Relaxed point defects in Y3AlN (Pm-3m)

Each is one defect in a periodic cell, named by the atoms that it adds and removes. Nearby atoms may have rearranged, and its site needn't be the most stable one. Unless it was free, the lattice is the bulk crystal's, which may come from another functional.

One interstitial H atom (Al8HN8Y24), relaxed in r2SCAN with the lattice free:
41
Lattice="9.5335 0 0 0 9.5335 0 0 0 9.5448" pbc="T T T"
Al 4.77 0.015 0.003
Al 0.003 4.782 0.003
H 0.003 0.015 1.936
Y 2.36 0.015 2.346
Y 7.18 0.015 2.346
Y 0.003 2.371 2.346
Y 0.003 7.192 2.346
N 2.384 2.396 2.377
Y 4.77 2.399 2.408
N 7.156 2.396 2.377
Y 2.387 4.782 2.408
Y 7.153 4.782 2.408
N 2.384 7.168 2.377
Y 4.77 7.165 2.408
N 7.156 7.168 2.377
Al 4.77 0.015 4.761
Y 2.364 2.376 4.767
Y 7.176 2.376 4.767
Al 0.003 4.782 4.761
Al 4.77 4.782 4.761
Y 2.364 7.188 4.767
Y 7.176 7.188 4.767
Al 0.003 0.015 4.852
Y 4.77 2.404 7.127
Y 2.392 4.782 7.127
Y 7.148 4.782 7.127
Y 4.77 7.16 7.127
Y 2.373 0.015 7.187
Y 7.167 0.015 7.187
Y 0.003 2.385 7.187
N 2.388 2.4 7.154
N 7.152 2.4 7.154
Y 0.003 7.179 7.187
N 2.388 7.163 7.154
N 7.152 7.163 7.154
Al 0.003 0.015 9.437
Y 2.426 2.438 9.536
Y 7.114 2.438 9.536
Al 4.77 4.782 9.54
Y 2.426 7.126 9.536
Y 7.114 7.126 9.536

One interstitial B atom (Al16BN16Y48), relaxed in r2SCAN with the lattice free:
81
Lattice="9.5726 0 9.5142 0 9.5726 9.5142 -19.1452 -19.1453 -19.0284" pbc="T T T"
Y -16.73 -16.732 -14.288
Al -14.358 -14.36 -14.266
N -11.964 -16.753 -11.885
Y -14.358 -16.746 -11.901
Y -16.744 -14.36 -11.901
N -16.751 -11.966 -11.885
Y -14.358 -11.973 -11.901
Al -14.358 -14.36 -9.535
Y -11.951 -11.953 -9.535
Y -9.571 -16.695 -7.143
Y -11.98 -14.341 -7.143
Y -14.339 -11.982 -7.143
N -11.954 -11.956 -7.143
Y -9.571 -11.956 -7.143
N -7.188 -11.956 -7.143
Y -16.693 -9.573 -7.143
Y -11.953 -9.573 -7.143
Y -7.189 -9.573 -7.143
N -11.954 -7.19 -7.143
Y -9.571 -7.191 -7.143
N -7.188 -7.19 -7.143
Y -11.951 -11.953 -4.752
Y -7.192 -11.953 -4.752
Y -11.951 -7.194 -4.752
Y -7.192 -7.194 -4.752
Al -4.785 -4.787 -4.752
Al -9.571 -14.332 -4.745
Al -14.329 -9.573 -4.745
Al -9.571 -9.573 -4.743
Al -4.813 -9.573 -4.745
Al -9.571 -4.815 -4.745
N -7.179 -7.181 -2.371
Y -4.785 -7.173 -2.386
Y -11.971 -4.787 -2.386
Y -7.171 -4.787 -2.386
Y -4.785 -2.401 -2.386
N -2.391 -2.393 -2.371
Y -7.187 -9.573 -2.346
Y -9.571 -7.19 -2.346
Al -4.757 -9.573 -0.027
Y -7.157 -7.16 0.001
Y -2.378 -7.194 -0.021
Al -9.571 -4.759 -0.027
Al -4.785 -4.787 -0.021
Y -7.192 -2.38 -0.021
Y -2.412 -2.415 0.001
Al 0.001 -0.001 0.126
Y -4.766 -7.165 2.371
N -7.122 -7.124 2.371
Y -7.163 -4.769 2.371
Y -2.407 -4.806 2.371
N -2.448 -2.45 2.371
Y 0.001 -2.452 2.371
Y -4.803 -2.409 2.371
Y -2.45 -0.001 2.371
B 0.001 -0.001 2.371
Al 0.001 -0.001 4.616
Y -2.412 -2.415 4.741
Y 2.415 -2.415 4.741
Y -2.412 2.413 4.741
N -2.391 -2.393 7.113
Y 0.001 -2.385 7.087
N 2.394 -2.393 7.113
Y -2.382 -0.001 7.087
Y 2.385 -0.001 7.087
N -2.391 2.392 7.113
Y 0.001 2.383 7.087
N 2.394 2.392 7.113
Y -2.399 4.786 7.128
Y 7.19 -0.001 7.168
Y 0.001 7.188 7.168
Al 0.001 -0.001 9.485
Al 4.759 -0.001 9.487
Y 2.381 2.379 9.494
Y 7.16 2.413 9.515
Al 0.001 4.757 9.487
Y 2.415 7.158 9.515
Y 4.769 2.408 11.885
N 7.125 2.448 11.885
Y 2.41 4.767 11.885
N 2.451 7.123 11.885

One interstitial C atom (Al16CN16Y48), relaxed in r2SCAN with the lattice free:
81
Lattice="9.5623 0 9.5117 0 9.5623 9.5117 -19.1246 -19.1246 -19.0235" pbc="T T T"
Y -16.697 -16.7 -14.284
Al -14.342 -14.344 -14.267
Y -14.342 -16.729 -11.897
N -11.95 -16.736 -11.882
Y -16.727 -14.344 -11.897
N -16.734 -11.953 -11.882
Al -14.342 -14.344 -9.528
Y -11.938 -11.94 -9.532
Y -11.963 -14.329 -7.142
Y -14.327 -11.965 -7.142
N -11.945 -11.947 -7.142
Y -9.561 -11.935 -7.142
Y -11.933 -9.563 -7.142
Y -7.189 -9.563 -7.142
N -11.945 -7.179 -7.142
Y -9.561 -7.191 -7.142
Al -9.561 -14.317 -4.752
Y -11.938 -11.94 -4.751
Y -7.184 -11.94 -4.751
Al -14.315 -9.563 -4.752
Al -4.807 -9.563 -4.752
Y -11.938 -7.186 -4.751
Y -7.184 -7.186 -4.751
Al -9.561 -4.809 -4.752
Al -4.78 -4.782 -4.755
Al -9.561 -9.563 -4.741
Y -4.78 -11.959 -2.386
N -7.172 -7.174 -2.37
Y -4.78 -7.167 -2.386
Y -11.957 -4.782 -2.386
Y -7.165 -4.782 -2.386
N -2.388 -2.39 -2.37
Y -7.187 -9.563 -2.333
Y -9.561 -7.189 -2.333
Al -4.752 -9.563 -0.019
Y -2.375 -7.186 -0.02
Y -7.135 -7.137 0.001
Al -9.561 -4.754 -0.019
Al -4.78 -4.782 -0.016
Y -7.184 -2.378 -0.02
Y -2.424 -2.427 0.001
Al 0.001 -0.001 0.132
Y -4.764 -7.161 2.37
N -7.135 -7.137 2.37
Y -7.159 -4.766 2.37
Y -2.401 -4.797 2.37
N -7.177 -2.385 2.37
Y -4.795 -2.403 2.37
N -2.424 -2.427 2.37
Y 0.001 -2.375 2.37
Y -2.372 -0.001 2.37
C 0.001 -0.001 2.37
Y 2.375 -0.001 2.37
N -7.177 2.383 2.37
Y 0.001 2.373 2.37
Al 0.001 -0.001 4.609
Y -2.424 -2.427 4.739
Y 2.427 -2.427 4.739
Y -2.424 2.425 4.739
N -2.388 -2.39 7.111
Y 0.001 -2.375 7.073
N 2.391 -2.39 7.111
Y 4.783 -2.397 7.126
Y -2.373 -0.001 7.073
Y 2.375 -0.001 7.073
N -2.388 2.389 7.111
Y 0.001 2.373 7.073
N 2.391 2.389 7.111
Y -2.395 4.78 7.126
Y 7.19 -0.001 7.179
Y 0.001 7.187 7.179
Al 0.001 -0.001 9.481
Al 4.755 -0.001 9.492
Y 2.378 2.376 9.491
Y 7.138 2.425 9.512
Al 0.001 4.753 9.492
Y 2.427 7.136 9.512
Y 4.767 2.401 11.882
N 7.138 2.425 11.882
Y 2.403 4.765 11.882
N 2.427 7.136 11.882

One interstitial F atom (Al16FN16Y48), relaxed in r2SCAN with the lattice free:
81
Lattice="9.5331 9.5771 0 9.533 0 9.533 19.0661 19.1541 -19.0661" pbc="T T T"
N 21.438 21.537 -16.693
N 26.213 26.308 -16.676
Y 16.679 16.748 -14.296
Al 19.067 19.149 -14.302
Y 21.454 21.537 -14.303
Al 23.834 23.926 -14.296
Y 16.687 14.371 -11.91
Y 19.067 16.782 -11.915
N 21.455 16.765 -11.917
Y 21.461 19.151 -11.923
N 21.455 21.537 -11.917
Y 23.84 21.537 -11.917
N 26.23 21.537 -11.9
Y 30.981 23.948 -11.91
Y 11.918 11.959 -9.53
Al 14.306 14.347 -9.53
Al 19.067 14.65 -9.53
Y 21.452 16.782 -9.53
Al 23.839 19.149 -9.53
Y 26.217 21.537 -9.53
F 28.601 21.537 -9.53
N 26.23 21.537 -7.16
N 11.922 11.959 -7.143
Y 14.307 11.959 -7.143
Y 16.687 14.371 -7.15
Y 21.448 14.371 -7.15
Y 23.834 16.748 -7.141
Y 19.067 16.782 -7.145
N 21.455 16.765 -7.143
Y 26.22 19.125 -7.15
Y 21.461 19.151 -7.137
Y 28.601 21.537 -7.146
Y 7.146 7.171 -4.763
Al 9.534 9.571 -4.758
Y 11.921 11.959 -4.757
Y 16.681 11.959 -4.77
Al 14.301 14.349 -4.763
Al 19.067 14.347 -4.769
Y 21.456 16.748 -4.763
Al 23.834 19.147 -4.763
N 2.372 2.382 -2.367
Y 9.534 7.137 -2.381
N 7.147 7.154 -2.384
Y 11.915 9.548 -2.377
Y 14.295 11.959 -2.383
N 16.68 11.959 -2.384
Y 19.067 11.959 -2.381
Y 16.674 14.345 -2.39
Y 21.461 14.345 -2.39
N 21.455 16.731 -2.384
Y 23.834 16.748 -2.386
N 26.213 16.765 -2.384
Y 26.207 19.151 -2.39
Y 2.385 2.382 0.003
Al 4.763 4.77 0.003
Y 7.15 7.137 0.003
Y 11.919 7.137 0.003
Al 9.534 9.269 0.003
Al 14.296 9.571 0.003
Al 19.067 9.597 0.003
Y 16.684 11.959 0.003
Al 19.067 14.322 0.003
Y 26.216 16.782 0.003
Y 4.762 2.382 2.39
Y 7.141 4.768 2.397
Y 9.534 7.137 2.388
N 11.922 7.154 2.391
Y 14.301 7.171 2.392
N 16.68 7.188 2.391
Y 11.915 9.548 2.383
Y 16.674 9.574 2.397
N 16.68 11.959 2.39
Y 19.067 11.959 2.387
Y 21.461 14.345 2.397
Y 7.148 2.382 4.776
Al 9.534 4.77 4.775
Y 11.923 7.171 4.77
Al 14.301 9.57 4.77
Y 14.301 7.171 7.147
Y 9.534 2.382 7.153
Y 16.687 9.548 7.156

One interstitial O atom (Al16N16OY48), relaxed in r2SCAN with the lattice free:
81
Lattice="-9.5387 -9.5387 0 0 -9.5387 -9.5491 19.0773 -19.0773 -19.0982" pbc="T T T"
Y 9.54 -35.834 -26.359
Y 16.758 -28.617 -26.359
N 11.927 -31.003 -26.255
Y 7.183 -30.974 -23.868
Y 11.897 -30.974 -23.868
Al 9.54 -28.617 -23.863
Y 11.897 -26.26 -23.868
Y 4.762 -31.006 -21.53
N 11.931 -26.226 -21.491
Y 14.318 -26.228 -21.53
Y 16.69 -23.856 -21.53
Y 11.929 -23.838 -21.53
N 11.923 -21.461 -21.481
N 16.688 -21.469 -21.491
Y 7.177 -28.617 -21.423
Y 9.54 -26.254 -21.423
Al 9.54 -28.617 -19.202
Y 2.415 -26.203 -19.091
Y 7.065 -26.142 -19.123
Y 12.015 -26.142 -19.123
Al 9.54 -23.838 -19.091
Y 16.603 -21.553 -19.123
Y 7.126 -21.492 -19.091
Y 11.954 -21.492 -19.091
Al 9.54 -19.078 -19.074
Al 14.3 -19.078 -19.091
Y 0.001 -26.24 -16.728
N 7.162 -26.239 -16.729
Y 7.158 -23.851 -16.67
Y 2.383 -23.844 -16.67
Y 4.767 -21.46 -16.67
N 7.153 -21.465 -16.706
Y 9.54 -21.455 -16.728
Y 7.163 -19.078 -16.728
Y 11.917 -19.078 -16.728
N 7.153 -16.691 -16.706
N 11.927 -16.691 -16.706
Y 14.313 -16.696 -16.67
Al 0.001 -23.842 -14.324
Al 4.771 -23.847 -14.33
Y 2.331 -21.407 -14.328
Al 4.765 -19.078 -14.324
Y 7.183 -16.721 -14.318
Al 0.001 -19.078 -14.163
Y -4.759 -21.467 -11.981
Y 4.762 -16.689 -11.981
Y 2.39 -14.318 -11.981
Y 7.151 -14.3 -11.981
Y -2.377 -19.078 -11.884
Y 2.38 -19.078 -11.884
N -2.382 -16.695 -11.932
Y 0.001 -16.699 -11.884
N 2.385 -16.695 -11.932
N 7.149 -16.687 -11.942
N 2.392 -11.93 -11.942
N 7.157 -11.923 -11.932
Y 9.54 -11.918 -11.884
Al 4.771 -14.309 -9.553
Y 2.477 -12.015 -9.574
Y -2.413 -16.664 -9.542
Al 0.001 -14.318 -9.542
Al 4.78 -9.539 -9.542
O 0.001 -9.539 -7.745
Y 0.001 -11.86 -7.26
Y 2.322 -9.539 -7.26
N -7.159 -16.7 -7.18
N -2.377 -11.917 -7.18
N 2.379 -11.917 -7.18
Y -7.155 -14.312 -7.121
Y -2.381 -14.305 -7.121
Y -4.765 -11.921 -7.121
Y 4.767 -7.157 -7.121
Al -4.768 -14.309 -4.781
Y -2.328 -11.869 -4.779
Al -4.762 -9.539 -4.775
Y -2.328 -7.21 -4.779
Y 2.331 -7.21 -4.779
Al 0.001 -4.776 -4.775
Y -7.175 -9.539 -2.325
Y 0.001 -2.363 -2.325
Al -4.768 -4.77 -0.003
